Relaxed surfaces of YMg2Rh3 (P-3m1)

Miller indices refer to the conventional cell with roughly a = 4.6 Å, c = 5.5 Å. A slab's termination, or an adsorbate's site, needn't be the most stable one. Unless it was free, the lattice is the bulk crystal's, which may come from another functional.

A (11-20) slab (8 Mg, 12 Rh and 4 Y atoms), relaxed in RPBE:
24
Lattice="5.6497 0 0 0 7.9939 0 0 0 22.2229" pbc="T T F"
Y 0 0 7.487
Mg 3.706 2.701 7.659
Mg 1.944 5.293 7.659
Rh 2.825 0 7.841
Rh 0.928 2.632 7.79
Rh 4.721 5.362 7.79
Rh 4.657 1.304 9.865
Rh 0.992 6.69 9.865
Mg 1.914 1.353 9.988
Y 0 3.997 10.013
Rh 2.825 3.997 9.978
Mg 3.736 6.641 9.988
Y 0 0 12.21
Rh 2.825 0 12.245
Mg 3.736 2.644 12.235
Mg 1.914 5.35 12.235
Rh 0.992 2.693 12.358
Rh 4.657 5.301 12.358
Rh 4.721 1.365 14.433
Rh 2.825 3.997 14.382
Rh 0.928 6.629 14.433
Mg 1.944 1.296 14.564
Mg 3.706 6.698 14.564
Y 0 3.997 14.736

A (11-20) slab with CO added as an adsorbate (1 C, 8 Mg, 1 O, 12 Rh and 4 Y atoms), relaxed in RPBE with the first 12 atoms held:
26
Lattice="5.6497 0 0 0 7.9939 0 0 0 22.2229" pbc="T T F"
Y 0 0 6.237
Mg 3.706 2.701 6.409
Mg 1.944 5.293 6.409
Rh 0.928 2.632 6.54
Rh 4.721 5.362 6.54
Rh 2.825 0 6.591
Rh 4.657 1.304 8.615
Rh 0.992 6.69 8.615
Mg 1.914 1.353 8.738
Rh 2.825 3.997 8.728
Mg 3.736 6.641 8.738
Y 0 3.997 8.763
Y 5.648 7.993 10.939
Mg 3.743 2.637 10.995
Mg 1.902 5.354 10.996
Rh 2.823 7.992 10.993
Rh 1.011 2.728 11.131
Rh 4.634 5.262 11.134
Rh 4.751 1.305 13.168
Rh 0.891 6.685 13.169
Mg 1.964 1.309 13.299
Mg 3.679 6.681 13.299
Rh 2.825 3.994 13.354
Y 0 3.995 13.511
C 2.812 3.991 15.208
O 2.806 3.99 16.383

A (11-20) slab with CO added as an adsorbate (1 C, 8 Mg, 1 O, 12 Rh and 4 Y atoms), relaxed in RPBE with the first 12 atoms held:
26
Lattice="5.6497 0 0 0 7.9939 0 0 0 22.2229" pbc="T T F"
Y 0 0 6.237
Mg 3.706 2.701 6.409
Mg 1.944 5.293 6.409
Rh 0.928 2.632 6.54
Rh 4.721 5.362 6.54
Rh 2.825 0 6.591
Rh 4.657 1.304 8.615
Rh 0.992 6.69 8.615
Mg 1.914 1.353 8.738
Rh 2.825 3.997 8.728
Mg 3.736 6.641 8.738
Y 0 3.997 8.763
Y 0.001 0.001 10.947
Rh 2.825 0.001 11.001
Mg 3.741 2.644 10.98
Mg 1.91 5.352 10.981
Rh 0.98 2.704 11.127
Rh 4.672 5.292 11.127
Rh 2.827 3.997 13.119
Rh 4.839 1.185 13.341
Mg 2.053 1.345 13.304
Mg 3.598 6.651 13.304
Rh 0.811 6.813 13.342
Y 0.002 3.998 13.497
C 0.001 0.002 14.751
O 0.002 0.002 15.947

A (11-20) slab with CO added as an adsorbate (1 C, 8 Mg, 1 O, 12 Rh and 4 Y atoms), relaxed in RPBE with the first 12 atoms held:
26
Lattice="5.6497 0 0 0 7.9939 0 0 0 22.2229" pbc="T T F"
Y 0 0 6.237
Mg 3.706 2.701 6.409
Mg 1.944 5.293 6.409
Rh 0.928 2.632 6.54
Rh 4.721 5.362 6.54
Rh 2.825 0 6.591
Rh 4.657 1.304 8.615
Rh 0.992 6.69 8.615
Mg 1.914 1.353 8.738
Rh 2.825 3.997 8.728
Mg 3.736 6.641 8.738
Y 0 3.997 8.763
Y 0.017 0.008 10.923
Rh 2.835 0.006 11.005
Mg 3.717 2.638 10.982
Mg 1.897 5.366 10.977
Rh 0.98 2.705 11.143
Rh 4.66 5.279 11.122
Rh 4.751 1.273 13.162
Rh 2.643 4.147 13.226
Mg 1.967 1.318 13.326
Rh 1.044 6.545 13.348
Mg 3.79 6.728 13.29
Y 5.427 3.887 13.523
C 1.963 5.292 14.696
O 1.938 5.385 15.895
